Relaxed structures from a DFT study of the Σ27 (552)[1-10] symmetric tilt grain boundary in fcc Cu

They can include metastable forms and reference structures, such as a clean host or a free molecule. Learned potentials proposed many of the starting structures, and made any amorphous part.

One form of the boundary (Cu120), relaxed in r2SCAN:
120
Lattice="2.5284 0 0 0 18.5796 0 0 0 29.6082" pbc="T T T"
Cu 1.896 13.242 0.206
Cu 0.632 7.725 0.537
Cu 1.896 2.24 0.582
Cu 0.632 15.343 0.841
Cu 1.896 9.797 1.305
Cu 0.632 4.296 1.382
Cu 1.896 17.383 1.541
Cu 0.632 11.865 1.97
Cu 0.632 0.858 2.25
Cu 1.896 6.32 2.22
Cu 1.896 14.003 2.555
Cu 1.896 2.914 3.01
Cu 0.632 8.399 2.962
Cu 0.632 16.029 3.295
Cu 1.896 10.569 3.829
Cu 0.632 4.874 3.888
Cu 1.896 18.059 3.947
Cu 0.632 12.743 4.272
Cu 0.632 1.577 4.636
Cu 1.896 6.906 4.679
Cu 1.896 14.727 5.035
Cu 0.632 8.93 5.301
Cu 1.896 3.457 5.62
Cu 0.632 16.769 5.823
Cu 1.896 0.263 6.232
Cu 0.632 11.356 6.161
Cu 0.632 5.455 6.306
Cu 1.896 9.553 7.242
Cu 0.632 14.745 7.168
Cu 0.632 2.066 7.313
Cu 0.632 7.479 7.651
Cu 1.896 12.747 7.853
Cu 0.632 18.22 8.173
Cu 1.896 5.437 8.438
Cu 0.632 10.867 8.837
Cu 1.896 16.196 8.794
Cu 0.632 3.453 9.201
Cu 1.896 8.769 9.526
Cu 1.896 1.279 9.644
Cu 0.632 14.163 9.585
Cu 0.632 6.739 10.179
Cu 1.896 12.203 10.464
Cu 0.632 17.689 10.511
Cu 1.896 4.713 10.918
Cu 0.632 10.148 11.224
Cu 1.896 15.61 11.253
Cu 0.632 2.575 11.504
Cu 1.896 8.093 11.933
Cu 0.632 13.586 12.091
Cu 1.896 0.507 12.168
Cu 0.632 6.053 12.632
Cu 1.896 11.529 12.892
Cu 0.632 17.015 12.937
Cu 1.896 3.952 13.268
Cu 0.632 9.473 13.652
Cu 1.896 14.964 13.732
Cu 0.632 1.868 13.909
Cu 1.896 7.422 14.368
Cu 0.632 12.905 14.545
Cu 1.896 18.396 14.626
Cu 0.632 5.338 15.01
Cu 1.896 10.855 15.341
Cu 0.632 16.34 15.386
Cu 1.896 3.237 15.645
Cu 0.632 8.783 16.11
Cu 1.896 14.283 16.186
Cu 0.632 1.197 16.345
Cu 1.896 6.715 16.774
Cu 0.632 12.259 17.024
Cu 1.896 17.722 17.054
Cu 0.632 4.577 17.36
Cu 1.896 10.181 17.766
Cu 0.632 15.666 17.814
Cu 1.896 2.551 18.099
Cu 0.632 8.011 18.634
Cu 1.896 13.706 18.692
Cu 0.632 0.521 18.751
Cu 1.896 5.836 19.076
Cu 1.896 17.003 19.44
Cu 0.632 11.674 19.483
Cu 0.632 3.853 19.84
Cu 1.896 9.65 20.105
Cu 0.632 15.123 20.424
Cu 1.896 1.81 20.627
Cu 1.896 7.224 20.965
Cu 0.632 18.316 21.036
Cu 1.896 13.125 21.11
Cu 1.896 3.835 21.972
Cu 0.632 9.027 22.046
Cu 1.896 16.514 22.117
Cu 1.896 11.1 22.455
Cu 0.632 5.833 22.658
Cu 1.896 0.36 22.977
Cu 0.632 13.143 23.242
Cu 0.632 2.384 23.599
Cu 1.896 7.713 23.641
Cu 1.896 15.126 24.006
Cu 0.632 9.811 24.33
Cu 1.896 4.416 24.39
Cu 0.632 17.301 24.448
Cu 1.896 11.841 24.983
Cu 1.896 0.891 25.315
Cu 0.632 6.376 25.268
Cu 0.632 13.867 25.722
Cu 1.896 8.432 26.028
Cu 0.632 2.969 26.057
Cu 1.896 16.004 26.308
Cu 0.632 10.487 26.737
Cu 1.896 4.993 26.895
Cu 0.632 18.073 26.972
Cu 1.896 12.527 27.436
Cu 1.896 1.565 27.741
Cu 0.632 7.05 27.696
Cu 0.632 14.628 28.072
Cu 0.632 3.616 28.537
Cu 1.896 9.107 28.456
Cu 1.896 16.712 28.713
Cu 0.632 11.158 29.172
Cu 1.896 5.674 29.349
Cu 0.632 0.183 29.43

One form of the boundary (Cu126), relaxed in r2SCAN:
126
Lattice="2.5284 0 0 0 18.5796 0 0 0 31.1007" pbc="T T T"
Cu 0 10.143 0.208
Cu 1.264 4.645 0.349
Cu 0 17.727 0.489
Cu 1.264 12.207 0.9
Cu 0 6.718 1.128
Cu 1.264 1.193 1.247
Cu 0 14.285 1.548
Cu 1.264 8.769 1.904
Cu 0 3.263 1.997
Cu 1.264 16.367 2.208
Cu 0 10.847 2.657
Cu 1.264 5.334 2.781
Cu 0 18.395 2.945
Cu 1.264 12.911 3.313
Cu 0 7.368 3.598
Cu 1.264 1.881 3.662
Cu 0 15.037 3.921
Cu 1.264 9.45 4.323
Cu 0 3.946 4.414
Cu 1.264 17.047 4.691
Cu 0 11.615 5.18
Cu 1.264 5.92 5.271
Cu 0 0.504 5.35
Cu 1.264 13.776 5.63
Cu 1.264 2.607 6.044
Cu 0 7.96 6.052
Cu 0 15.744 6.433
Cu 1.264 9.988 6.658
Cu 0 4.501 7.009
Cu 1.264 17.8 7.211
Cu 1.264 12.404 7.537
Cu 0 1.293 7.639
Cu 1.264 6.506 7.679
Cu 0 10.583 8.608
Cu 1.264 15.796 8.568
Cu 1.264 3.114 8.71
Cu 1.264 8.511 9.036
Cu 0 13.791 9.238
Cu 1.264 0.698 9.589
Cu 0 6.455 9.815
Cu 1.264 11.897 10.203
Cu 0 17.249 10.195
Cu 1.264 4.486 10.617
Cu 0 9.793 10.897
Cu 1.264 15.21 10.976
Cu 0 2.325 11.068
Cu 1.264 7.757 11.557
Cu 0 13.236 11.834
Cu 1.264 0.16 11.925
Cu 0 5.748 12.327
Cu 1.264 11.171 12.585
Cu 0 16.657 12.649
Cu 1.264 3.621 12.934
Cu 0 9.105 13.302
Cu 1.264 14.624 13.466
Cu 0 1.557 13.591
Cu 1.264 7.078 14.039
Cu 0 12.553 14.251
Cu 1.264 18.059 14.343
Cu 0 4.995 14.699
Cu 1.264 10.483 15
Cu 0 16.008 15.119
Cu 1.264 2.917 15.347
Cu 0 8.437 15.759
Cu 1.264 13.935 15.899
Cu 0 0.853 16.039
Cu 1.264 6.373 16.45
Cu 0 11.861 16.679
Cu 1.264 17.386 16.797
Cu 0 4.295 17.099
Cu 1.264 9.81 17.455
Cu 0 15.317 17.547
Cu 1.264 2.212 17.759
Cu 0 7.733 18.207
Cu 1.264 13.246 18.331
Cu 0 0.184 18.495
Cu 1.264 5.669 18.864
Cu 0 11.212 19.148
Cu 1.264 16.699 19.213
Cu 0 3.542 19.471
Cu 1.264 9.13 19.873
Cu 0 14.634 19.964
Cu 1.264 1.533 20.241
Cu 0 6.965 20.73
Cu 1.264 12.66 20.822
Cu 0 18.076 20.901
Cu 1.264 4.804 21.18
Cu 0 10.62 21.602
Cu 1.264 15.972 21.595
Cu 0 2.835 21.983
Cu 1.264 8.592 22.209
Cu 0 14.078 22.56
Cu 1.264 0.779 22.762
Cu 1.264 6.176 23.088
Cu 1.264 12.074 23.229
Cu 0 17.286 23.189
Cu 1.264 2.784 24.119
Cu 0 7.996 24.159
Cu 1.264 15.466 24.26
Cu 1.264 10.069 24.586
Cu 0 4.789 24.788
Cu 1.264 17.881 25.139
Cu 0 12.125 25.365
Cu 0 1.33 25.746
Cu 1.264 6.682 25.753
Cu 1.264 14.094 26.168
Cu 0 8.786 26.447
Cu 1.264 3.37 26.526
Cu 0 16.254 26.618
Cu 1.264 10.822 27.107
Cu 0 5.344 27.384
Cu 1.264 18.42 27.475
Cu 0 12.832 27.877
Cu 1.264 7.409 28.135
Cu 0 1.922 28.2
Cu 1.264 14.958 28.484
Cu 0 9.474 28.853
Cu 1.264 3.956 29.017
Cu 0 17.023 29.141
Cu 1.264 11.502 29.589
Cu 0 6.027 29.801
Cu 1.264 0.521 29.893
Cu 0 13.585 30.249
Cu 1.264 8.096 30.551
Cu 0 2.571 30.669
Cu 1.264 15.662 30.898

One form of the boundary (Cu124), relaxed in r2SCAN:
124
Lattice="2.5284 0 0 0 18.5796 0 0 0 30.6435" pbc="T T T"
Cu 1.896 9.501 0.086
Cu 0.632 3.944 0.306
Cu 1.896 17.001 0.556
Cu 0.632 11.557 0.828
Cu 1.896 6.033 1.022
Cu 0.632 0.505 1.259
Cu 1.896 13.61 1.586
Cu 0.632 8.113 1.767
Cu 1.896 2.547 1.999
Cu 0.632 15.645 2.297
Cu 1.896 10.159 2.537
Cu 0.632 4.64 2.692
Cu 1.896 17.762 2.946
Cu 0.632 12.237 3.271
Cu 1.896 6.716 3.423
Cu 0.632 1.189 3.743
Cu 0.632 8.706 4.231
Cu 1.896 14.362 4.152
Cu 1.896 3.257 4.372
Cu 0.632 16.501 4.634
Cu 1.896 10.749 4.979
Cu 0.632 5.375 5.068
Cu 1.896 18.45 5.494
Cu 0.632 12.757 5.634
Cu 1.896 7.296 6
Cu 0.632 1.968 6.206
Cu 0.632 9.32 6.621
Cu 0.632 15.168 6.563
Cu 1.896 4.036 6.658
Cu 0.632 0.03 7.632
Cu 1.896 13.326 7.595
Cu 0.632 5.878 7.689
Cu 0.632 11.258 8.046
Cu 1.896 16.586 8.253
Cu 0.632 3.467 8.618
Cu 1.896 9.16 8.758
Cu 0.632 14.665 9.185
Cu 1.896 1.459 9.273
Cu 0.632 7.212 9.619
Cu 1.896 12.547 9.881
Cu 0.632 17.996 10.022
Cu 1.896 5.072 10.101
Cu 0.632 10.479 10.509
Cu 1.896 16.006 10.829
Cu 0.632 2.947 10.982
Cu 1.896 8.472 11.306
Cu 0.632 13.93 11.56
Cu 1.896 0.87 11.715
Cu 0.632 6.355 11.955
Cu 1.896 11.837 12.253
Cu 0.632 17.403 12.485
Cu 1.896 4.32 12.666
Cu 0.632 9.794 12.993
Cu 1.896 15.323 13.23
Cu 0.632 2.268 13.424
Cu 1.896 7.711 13.697
Cu 0.632 13.233 13.946
Cu 1.896 0.211 14.167
Cu 0.632 5.662 14.421
Cu 1.896 11.157 14.678
Cu 0.632 16.713 14.896
Cu 1.896 3.628 15.154
Cu 0.632 9.078 15.407
Cu 1.896 14.636 15.628
Cu 0.632 1.578 15.878
Cu 1.896 7.022 16.15
Cu 0.632 12.547 16.344
Cu 1.896 18.075 16.581
Cu 0.632 4.97 16.908
Cu 1.896 10.466 17.089
Cu 0.632 16.032 17.321
Cu 1.896 2.935 17.619
Cu 0.632 8.42 17.859
Cu 1.896 13.94 18.014
Cu 0.632 0.818 18.268
Cu 1.896 6.343 18.592
Cu 0.632 11.863 18.745
Cu 1.896 17.391 19.065
Cu 0.632 4.217 19.473
Cu 1.896 9.873 19.553
Cu 0.632 15.323 19.693
Cu 1.896 2.078 19.955
Cu 0.632 7.831 20.301
Cu 1.896 13.205 20.389
Cu 0.632 0.13 20.816
Cu 1.896 5.823 20.956
Cu 0.632 11.284 21.322
Cu 1.896 16.612 21.528
Cu 1.896 3.412 21.885
Cu 1.896 9.26 21.942
Cu 0.632 14.543 21.979
Cu 0.632 5.253 22.916
Cu 1.896 12.702 23.011
Cu 1.896 18.55 22.953
Cu 1.896 7.322 23.368
Cu 0.632 1.994 23.574
Cu 1.896 15.113 23.94
Cu 0.632 9.42 24.08
Cu 1.896 3.915 24.506
Cu 0.632 17.121 24.595
Cu 1.896 11.368 24.941
Cu 0.632 6.033 25.202
Cu 1.896 0.583 25.343
Cu 0.632 13.507 25.423
Cu 1.896 8.101 25.831
Cu 0.632 2.573 26.151
Cu 1.896 15.633 26.303
Cu 0.632 10.108 26.628
Cu 1.896 4.65 26.882
Cu 0.632 17.71 27.037
Cu 1.896 12.225 27.277
Cu 0.632 6.743 27.575
Cu 1.896 1.177 27.807
Cu 0.632 14.259 27.988
Cu 1.896 8.785 28.315
Cu 0.632 3.257 28.552
Cu 1.896 16.312 28.746
Cu 0.632 10.868 29.018
Cu 1.896 5.346 29.268
Cu 0.632 18.368 29.489
Cu 1.896 12.918 29.742
Cu 0.632 7.423 30
Cu 1.896 1.867 30.218
Cu 0.632 14.952 30.475

One form of the boundary (Cu122), relaxed in r2SCAN:
122
Lattice="2.5284 0 0 0 18.5796 0 0 0 30.3369" pbc="T T T"
Cu 1.264 10.657 0.135
Cu 0 5.251 0.208
Cu 1.264 18.258 0.602
Cu 1.264 7.32 0.965
Cu 0 12.659 0.973
Cu 0 1.782 1.24
Cu 1.264 14.756 1.663
Cu 0 9.327 1.809
Cu 1.264 3.869 1.915
Cu 0 16.863 2.327
Cu 0 5.954 2.621
Cu 1.264 11.285 2.708
Cu 1.264 0.405 2.966
Cu 0 13.405 3.388
Cu 1.264 8.032 3.487
Cu 0 2.474 3.629
Cu 1.264 15.47 4.058
Cu 1.264 4.555 4.315
Cu 0 9.963 4.541
Cu 0 17.642 4.667
Cu 0 6.547 5.006
Cu 1.264 12.085 5.076
Cu 1.264 1.115 5.401
Cu 0 3.225 5.961
Cu 0 14.149 5.953
Cu 1.264 8.358 6.097
Cu 1.264 16.321 6.324
Cu 1.264 5.918 6.998
Cu 0 18.303 7.137
Cu 0 11.96 7.166
Cu 1.264 1.941 7.786
Cu 1.264 9.944 7.866
Cu 0 4.109 8.112
Cu 0 15.498 8.205
Cu 0 7.767 8.377
Cu 1.264 13.412 8.776
Cu 0 0.507 9.375
Cu 1.264 5.793 9.478
Cu 0 11.323 9.56
Cu 1.264 16.946 9.825
Cu 1.264 9.182 10.215
Cu 0 3.763 10.407
Cu 0 14.798 10.542
Cu 1.264 1.763 11.066
Cu 0 7.21 11.076
Cu 1.264 12.705 11.243
Cu 0 18.228 11.662
Cu 0 10.595 11.946
Cu 1.264 5.214 11.979
Cu 1.264 16.143 12.271
Cu 0 3.139 12.769
Cu 1.264 8.572 12.753
Cu 0 14.057 12.962
Cu 1.264 1.029 13.414
Cu 0 6.578 13.629
Cu 1.264 11.967 13.665
Cu 0 17.506 14.031
Cu 1.264 4.543 14.434
Cu 0 9.921 14.441
Cu 1.264 15.417 14.683
Cu 0 2.434 15.126
Cu 1.264 7.923 15.304
Cu 0 13.329 15.376
Cu 1.264 0.322 15.77
Cu 0 5.921 16.142
Cu 1.264 11.26 16.134
Cu 0 16.797 16.408
Cu 1.264 3.824 16.831
Cu 0 9.252 16.977
Cu 1.264 14.711 17.084
Cu 0 1.717 17.495
Cu 0 12.626 17.79
Cu 1.264 7.295 17.876
Cu 1.264 18.175 18.134
Cu 0 5.175 18.557
Cu 1.264 10.548 18.656
Cu 0 16.106 18.797
Cu 1.264 3.11 19.226
Cu 1.264 14.024 19.484
Cu 0 8.617 19.71
Cu 0 0.938 19.835
Cu 1.264 6.495 20.244
Cu 0 12.033 20.174
Cu 1.264 17.465 20.569
Cu 0 4.431 21.121
Cu 0 15.354 21.13
Cu 1.264 10.221 21.265
Cu 1.264 2.259 21.493
Cu 1.264 12.661 22.167
Cu 0 0.277 22.306
Cu 0 6.619 22.335
Cu 1.264 8.636 23.034
Cu 1.264 16.639 22.955
Cu 0 14.471 23.281
Cu 0 3.082 23.374
Cu 0 10.813 23.545
Cu 1.264 5.168 23.944
Cu 0 18.073 24.544
Cu 1.264 12.786 24.646
Cu 0 7.256 24.729
Cu 1.264 1.634 24.993
Cu 1.264 9.398 25.383
Cu 0 14.817 25.575
Cu 0 3.782 25.71
Cu 0 11.369 26.244
Cu 1.264 16.817 26.234
Cu 1.264 5.875 26.411
Cu 0 0.351 26.831
Cu 0 7.985 27.115
Cu 1.264 13.366 27.147
Cu 1.264 2.437 27.44
Cu 1.264 10.008 27.921
Cu 0 15.44 27.937
Cu 0 4.523 28.13
Cu 1.264 17.55 28.582
Cu 1.264 6.613 28.834
Cu 0 12.001 28.798
Cu 0 1.073 29.199
Cu 0 8.658 29.609
Cu 1.264 14.036 29.603
Cu 1.264 3.163 29.852
Cu 0 16.145 30.295

One form of the boundary (Cu124), relaxed in r2SCAN:
124
Lattice="2.5284 0 0 0 18.5796 0 0 0 30.623" pbc="T T T"
Cu 1.264 16.135 -0.003
Cu 1.264 5.081 0.309
Cu 1.264 12.751 0.658
Cu 0 7.195 0.831
Cu 0 18.118 0.933
Cu 1.264 9.267 1.515
Cu 0 14.793 1.594
Cu 1.264 1.578 1.673
Cu 0 3.744 2.144
Cu 0 11.268 2.287
Cu 1.264 5.865 2.609
Cu 1.264 16.805 2.621
Cu 1.264 13.319 3.102
Cu 0 7.913 3.184
Cu 0 0.285 3.59
Cu 1.264 2.531 3.979
Cu 1.264 9.798 4.037
Cu 0 15.246 4.127
Cu 0 4.745 4.453
Cu 0 11.875 4.632
Cu 1.264 6.808 4.955
Cu 1.264 17.195 5.159
Cu 1.264 13.682 5.658
Cu 1.264 0.951 5.913
Cu 0 3.063 6.101
Cu 0 8.559 6.15
Cu 1.264 10.681 6.289
Cu 0 15.504 6.643
Cu 0 6.183 6.962
Cu 0 17.922 7.326
Cu 0 12.451 7.42
Cu 1.264 4.249 7.825
Cu 0 10.013 8.216
Cu 0 2.103 8.34
Cu 1.264 7.839 8.521
Cu 1.264 16.133 8.625
Cu 0 14.017 9.161
Cu 1.264 0.231 9.3
Cu 0 5.76 9.411
Cu 1.264 11.706 9.611
Cu 1.264 3.629 10.16
Cu 0 9.287 10.423
Cu 0 17.079 10.457
Cu 0 1.642 10.956
Cu 1.264 15.045 11.02
Cu 1.264 7.185 11.053
Cu 0 12.908 11.461
Cu 0 5.081 11.83
Cu 1.264 10.758 12.029
Cu 1.264 18.397 12.063
Cu 1.264 3.04 12.649
Cu 0 8.591 12.767
Cu 0 16.351 12.809
Cu 1.264 14.239 13.316
Cu 1.264 6.482 13.5
Cu 0 1.143 13.675
Cu 0 12.113 13.805
Cu 0 4.415 14.331
Cu 1.264 9.997 14.428
Cu 1.264 17.717 14.527
Cu 0 7.895 15.166
Cu 0 15.633 15.151
Cu 1.264 2.444 15.309
Cu 1.264 13.499 15.62
Cu 1.264 5.829 15.969
Cu 0 11.385 16.143
Cu 0 0.462 16.245
Cu 1.264 9.312 16.827
Cu 0 3.786 16.906
Cu 1.264 17.002 16.985
Cu 0 14.835 17.456
Cu 0 7.311 17.599
Cu 1.264 1.775 17.933
Cu 1.264 12.714 17.92
Cu 1.264 5.26 18.414
Cu 0 10.666 18.495
Cu 0 18.295 18.901
Cu 1.264 8.782 19.349
Cu 1.264 16.049 19.29
Cu 0 3.334 19.438
Cu 0 13.835 19.764
Cu 0 6.704 19.943
Cu 1.264 11.772 20.267
Cu 1.264 1.385 20.47
Cu 1.264 4.898 20.97
Cu 1.264 17.629 21.224
Cu 0 15.516 21.412
Cu 0 10.021 21.461
Cu 1.264 7.898 21.6
Cu 0 3.075 21.954
Cu 0 12.397 22.273
Cu 0 0.658 22.638
Cu 0 6.128 22.731
Cu 1.264 14.331 23.137
Cu 0 8.567 23.527
Cu 0 16.477 23.652
Cu 1.264 10.741 23.832
Cu 1.264 2.446 23.936
Cu 0 4.563 24.472
Cu 1.264 18.349 24.611
Cu 0 12.82 24.723
Cu 1.264 6.874 24.922
Cu 1.264 14.951 25.471
Cu 0 9.293 25.734
Cu 0 1.5 25.769
Cu 1.264 3.534 26.331
Cu 0 16.938 26.267
Cu 1.264 11.394 26.364
Cu 0 5.671 26.773
Cu 0 13.498 27.141
Cu 1.264 7.822 27.34
Cu 1.264 0.182 27.375
Cu 1.264 15.54 27.961
Cu 0 2.229 28.12
Cu 0 9.989 28.078
Cu 1.264 4.34 28.628
Cu 1.264 12.098 28.811
Cu 0 17.436 28.986
Cu 0 6.467 29.117
Cu 0 14.165 29.643
Cu 1.264 8.582 29.74
Cu 1.264 0.863 29.838
Cu 0 2.947 30.462
Cu 0 10.685 30.477

The cleaved cell (Cu126), relaxed in r2SCAN:
126
Lattice="2.5284 0 0 0 18.5796 0 0 0 44.1007" pbc="T T F"
Cu 0.021 10.441 6.877
Cu 1.285 15.96 7.097
Cu 0.021 2.929 7.367
Cu 1.285 8.416 7.532
Cu 0.021 13.913 7.71
Cu 1.285 0.879 7.964
Cu 0.021 6.385 8.221
Cu 1.285 11.89 8.412
Cu 0.021 17.416 8.631
Cu 1.285 4.362 8.922
Cu 0.021 9.81 9.223
Cu 1.285 15.301 9.419
Cu 0.021 2.259 9.689
Cu 1.285 7.735 9.939
Cu 0.021 13.219 10.139
Cu 1.285 0.166 10.372
Cu 0.021 5.684 10.663
Cu 1.285 11.174 10.893
Cu 0.021 16.68 11.088
Cu 1.285 3.633 11.378
Cu 0.021 9.112 11.638
Cu 1.285 14.603 11.823
Cu 0.021 1.553 12.077
Cu 1.285 7.064 12.377
Cu 0.021 12.538 12.58
Cu 1.285 18.056 12.786
Cu 0.021 5.012 13.098
Cu 1.285 10.482 13.335
Cu 0.021 15.985 13.51
Cu 1.285 2.94 13.787
Cu 0.021 8.434 14.096
Cu 1.285 13.913 14.251
Cu 0.021 0.862 14.478
Cu 1.285 6.39 14.823
Cu 0.021 11.85 15.026
Cu 1.285 17.377 15.199
Cu 0.021 4.322 15.509
Cu 1.285 9.804 15.796
Cu 0.021 15.3 15.92
Cu 1.285 2.232 16.182
Cu 0.021 7.743 16.571
Cu 1.285 13.234 16.69
Cu 0.021 0.188 16.902
Cu 1.285 5.69 17.258
Cu 0.021 11.202 17.497
Cu 1.285 16.691 17.595
Cu 0.021 3.564 17.88
Cu 1.285 9.128 18.238
Cu 0.021 14.627 18.333
Cu 1.285 1.548 18.645
Cu 0.021 6.983 19.113
Cu 1.285 12.654 19.176
Cu 0.021 18.078 19.283
Cu 1.285 4.829 19.577
Cu 0.021 10.621 19.948
Cu 1.285 15.97 19.971
Cu 0.021 2.861 20.386
Cu 1.285 8.605 20.589
Cu 0.021 14.07 20.922
Cu 1.285 0.788 21.14
Cu 1.285 6.182 21.489
Cu 1.285 12.062 21.583
Cu 0.021 17.295 21.564
Cu 1.285 2.772 22.518
Cu 0.021 8.005 22.537
Cu 1.285 15.472 22.612
Cu 1.285 10.078 22.96
Cu 0.021 4.78 23.179
Cu 1.285 17.894 23.512
Cu 0.021 12.151 23.715
Cu 1.285 6.68 24.13
Cu 0.021 1.331 24.152
Cu 1.285 14.119 24.524
Cu 0.021 8.788 24.817
Cu 1.285 3.364 24.924
Cu 0.021 16.273 24.988
Cu 1.285 10.837 25.455
Cu 0.021 5.337 25.768
Cu 1.285 18.418 25.862
Cu 0.021 12.854 26.22
Cu 1.285 7.401 26.505
Cu 0.021 1.912 26.604
Cu 1.285 14.98 26.843
Cu 0.021 9.477 27.198
Cu 1.285 3.945 27.411
Cu 0.021 17.033 27.53
Cu 1.285 11.522 27.919
Cu 0.021 6.01 28.181
Cu 1.285 0.514 28.305
Cu 0.021 13.612 28.591
Cu 1.285 8.087 28.902
Cu 0.021 2.561 29.074
Cu 1.285 15.68 29.277
Cu 0.021 10.152 29.623
Cu 1.285 4.623 29.85
Cu 0.021 17.724 30.005
Cu 1.285 12.229 30.313
Cu 0.021 6.695 30.591
Cu 1.285 1.192 30.765
Cu 0.021 14.301 31.002
Cu 1.285 8.766 31.314
Cu 0.021 3.248 31.52
Cu 1.285 16.353 31.723
Cu 0.021 10.843 32.024
Cu 1.285 5.313 32.278
Cu 0.021 18.402 32.462
Cu 1.285 12.923 32.722
Cu 0.021 7.39 33.013
Cu 1.285 1.885 33.207
Cu 0.021 14.974 33.437
Cu 1.285 9.455 33.728
Cu 0.021 3.929 33.961
Cu 1.285 17.025 34.161
Cu 0.021 11.549 34.412
Cu 1.285 6.011 34.682
Cu 0.021 0.52 34.877
Cu 1.285 13.652 35.179
Cu 0.021 8.126 35.47
Cu 1.285 2.6 35.689
Cu 0.021 15.674 35.88
Cu 1.285 10.168 36.137
Cu 0.021 4.623 36.391
Cu 1.285 17.706 36.569
Cu 0.021 12.219 36.733
Cu 1.285 6.67 37.004
Cu 0.021 1.151 37.223

The cleaved cell (Cu126), relaxed in r2SCAN:
126
Lattice="2.5284 0 0 0 18.5796 0 0 0 44.1007" pbc="T T F"
Cu 1.265 12.465 6.15
Cu 0.001 10.441 6.815
Cu 1.265 15.96 7.062
Cu 1.265 8.412 7.532
Cu 0.001 13.932 7.68
Cu 1.265 0.851 8.032
Cu 0.001 6.381 8.245
Cu 1.265 11.856 8.494
Cu 0.001 17.391 8.623
Cu 1.265 4.331 8.928
Cu 0.001 9.786 9.221
Cu 1.265 15.302 9.417
Cu 0.001 2.286 9.596
Cu 1.265 7.73 9.949
Cu 0.001 13.239 10.151
Cu 1.265 0.18 10.372
Cu 0.001 5.667 10.653
Cu 1.265 11.17 10.903
Cu 0.001 16.688 11.086
Cu 1.265 3.606 11.354
Cu 0.001 9.105 11.646
Cu 1.265 14.613 11.834
Cu 0.001 1.554 12.062
Cu 1.265 7.049 12.372
Cu 0.001 12.544 12.582
Cu 1.265 18.061 12.783
Cu 0.001 4.993 13.078
Cu 1.265 10.481 13.339
Cu 0.001 15.994 13.511
Cu 1.265 2.931 13.779
Cu 0.001 8.427 14.093
Cu 1.265 13.917 14.26
Cu 0.001 0.861 14.471
Cu 1.265 6.376 14.813
Cu 0.001 11.853 15.022
Cu 1.265 17.379 15.202
Cu 0.001 4.313 15.496
Cu 1.265 9.802 15.795
Cu 0.001 15.302 15.924
Cu 1.265 2.226 16.179
Cu 0.001 7.736 16.555
Cu 1.265 13.235 16.692
Cu 0.001 0.186 16.902
Cu 1.265 5.683 17.247
Cu 0.001 11.201 17.49
Cu 1.265 16.69 17.599
Cu 0.001 3.56 17.874
Cu 1.265 9.121 18.229
Cu 0.001 14.626 18.338
Cu 1.265 1.547 18.645
Cu 0.001 6.979 19.099
Cu 1.265 12.649 19.177
Cu 0.001 18.073 19.284
Cu 1.265 4.827 19.569
Cu 0.001 10.612 19.937
Cu 1.265 15.966 19.979
Cu 0.001 2.862 20.39
Cu 1.265 8.596 20.58
Cu 0.001 14.062 20.925
Cu 1.265 0.786 21.13
Cu 1.265 6.18 21.482
Cu 1.265 12.05 21.577
Cu 0.001 17.297 21.568
Cu 1.265 2.76 22.523
Cu 0.001 8.007 22.532
Cu 1.265 15.47 22.618
Cu 1.265 10.076 22.971
Cu 0.001 4.772 23.176
Cu 1.265 17.886 23.521
Cu 0.001 12.152 23.71
Cu 1.265 6.676 24.121
Cu 0.001 1.323 24.164
Cu 1.265 14.116 24.532
Cu 0.001 8.784 24.817
Cu 1.265 3.359 24.924
Cu 0.001 16.269 25.002
Cu 1.265 10.837 25.455
Cu 0.001 5.336 25.763
Cu 1.265 18.411 25.872
Cu 0.001 12.85 26.227
Cu 1.265 7.4 26.502
Cu 0.001 1.911 26.611
Cu 1.265 14.973 26.853
Cu 0.001 9.476 27.198
Cu 1.265 3.945 27.409
Cu 0.001 17.026 27.545
Cu 1.265 11.516 27.921
Cu 0.001 6.012 28.176
Cu 1.265 0.512 28.305
Cu 0.001 13.603 28.605
Cu 1.265 8.089 28.899
Cu 0.001 2.563 29.078
Cu 1.265 15.666 29.288
Cu 0.001 10.151 29.629
Cu 1.265 4.628 29.841
Cu 0.001 17.717 30.007
Cu 1.265 12.221 30.322
Cu 0.001 6.704 30.59
Cu 1.265 1.191 30.762
Cu 0.001 14.283 31.022
Cu 1.265 8.771 31.318
Cu 0.001 3.254 31.519
Cu 1.265 16.339 31.728
Cu 0.001 10.844 32.039
Cu 1.265 5.324 32.266
Cu 0.001 18.395 32.455
Cu 1.265 12.896 32.746
Cu 0.001 7.398 33.015
Cu 1.265 1.88 33.198
Cu 0.001 14.957 33.447
Cu 1.265 9.47 33.728
Cu 0.001 3.949 33.95
Cu 1.265 17.02 34.152
Cu 0.001 11.576 34.505
Cu 1.265 6.012 34.684
Cu 0.001 0.496 34.88
Cu 1.265 13.621 35.172
Cu 0.001 8.101 35.477
Cu 1.265 2.567 35.607
Cu 0.001 15.67 35.855
Cu 1.265 10.141 36.068
Cu 0.001 4.642 36.421
Cu 1.265 17.702 36.569
Cu 1.265 6.67 37.038
Cu 0.001 1.151 37.286
Cu 1.265 3.175 37.95
